Relaxed crystal structures

HfSeS2 (P21/m), relaxed in r2SCAN+rVV10:
{"group": "P2_1/m", "cell": {"a": 5.305, "b": 3.647, "c": 9.092, "beta": 97.48}, "sites": [["Hf", "2e", 0.2865, 0.25, 0.6641], ["Se", "2e", 0.7632, 0.25, 0.5581], ["S", "2e", 0.4774, 0.25, 0.1693], ["S", "2e", 0.8699, 0.25, 0.1662]]}

BiSeI (C2/m), relaxed in r2SCAN+rVV10:
{"group": "C2/m", "cell": {"a": 14.042, "b": 4.225, "c": 7.433, "beta": 102.54}, "sites": [["Bi", "4i", 0.2441, 0, 0.7741], ["Se", "4i", 0.3694, 0, 0.1239], ["I", "4i", 0.1065, 0, 0.3514]]}

BiSeI (Pmmn), relaxed in r2SCAN+rVV10:
{"group": "Pmmn", "origin": 1, "cell": {"a": 4.269, "b": 5.839, "c": 8.645}, "sites": [["Bi", "2b", 0, 0.5, 0.1252], ["Se", "2a", 0, 0, 0.107], ["I", "2a", 0, 0, 0.6149]]}

SbSeI (Pmn21), relaxed in r2SCAN+rVV10:
{"group": "Pmn2_1", "cell": {"a": 4.169, "b": 8.534, "c": 5.759}, "sites": [["Sb", "2a", 0, 0.1179, 0.5], ["Se", "2a", 0, 0.1124, 0.0331], ["I", "2a", 0, 0.6225, -0.0162]]}

BiSeI (P21/m), relaxed in r2SCAN+rVV10:
{"group": "P2_1/m", "cell": {"a": 8.461, "b": 4.236, "c": 12.728, "beta": 108.08}, "sites": [["Bi", "2e", 0.0795, 0.25, 0.3643], ["Bi", "2e", 0.8111, 0.25, 0.8715], ["Se", "2e", 0.952, 0.25, 0.1293], ["Se", "2e", 0.6981, 0.25, 0.6376], ["I", "2e", 0.5428, 0.75, 0.8725], ["I", "2e", 0.7872, 0.75, 0.3734]]}

BiSeI (Cmc21), relaxed in r2SCAN+rVV10:
{"group": "Cmc2_1", "cell": {"a": 4.196, "b": 22.339, "c": 9.212}, "sites": [["Bi", "4a", 0, 0.1921, 0.1242], ["Bi", "4a", 0, 0.5609, 0.9259], ["Se", "4a", 0, 0.1425, 0.8532], ["Se", "4a", 0, 0.6103, 0.1982], ["I", "4a", 0, 0.7863, 0.9857], ["I", "4a", 0, 0.9696, 0.0682]]}

BiSeI (Pnma), relaxed in r2SCAN+rVV10:
{"group": "Pnma", "cell": {"a": 12.165, "b": 4.241, "c": 8.199}, "sites": [["Bi", "4c", 0.1311, 0.25, 0.0841], ["Se", "4c", 0.4061, 0.25, 0.3589], ["I", "4c", 0.3734, 0.25, 0.8836]]}

BiSeI (P2/m), relaxed in r2SCAN+rVV10:
{"group": "P2/m", "cell": {"a": 8.736, "b": 4.29, "c": 11.582, "beta": 89.8}, "sites": [["Bi", "1a", 0, 0, 0], ["Bi", "1c", 0, 0, 0.5], ["Bi", "2n", 0.2605, 0.5, 0.7783], ["Se", "2m", 0.0309, 0, 0.7493], ["Se", "2n", 0.2329, 0.5, 1.0089], ["I", "2n", 0.2544, 0.5, 0.4713], ["I", "2m", 0.52, 0, 0.776]]}

SbSeI (C2/m), relaxed in r2SCAN+rVV10:
{"group": "C2/m", "cell": {"a": 14.535, "b": 4.152, "c": 6.994, "beta": 105.18}, "sites": [["Sb", "4i", 0.2542, 0, 0.771], ["Se", "4i", 0.3582, 0, 0.1461], ["I", "4i", 0.0962, 0, 0.3151]]}

SbSeI (C2/m), relaxed in r2SCAN:
{"group": "C2/m", "cell": {"a": 14.708, "b": 4.181, "c": 7.246, "beta": 102.39}, "sites": [["Sb", "4i", 0.2523, 0, 0.7768], ["Se", "4i", 0.3563, 0, 0.1256], ["I", "4i", 0.1055, 0, 0.3332]]}
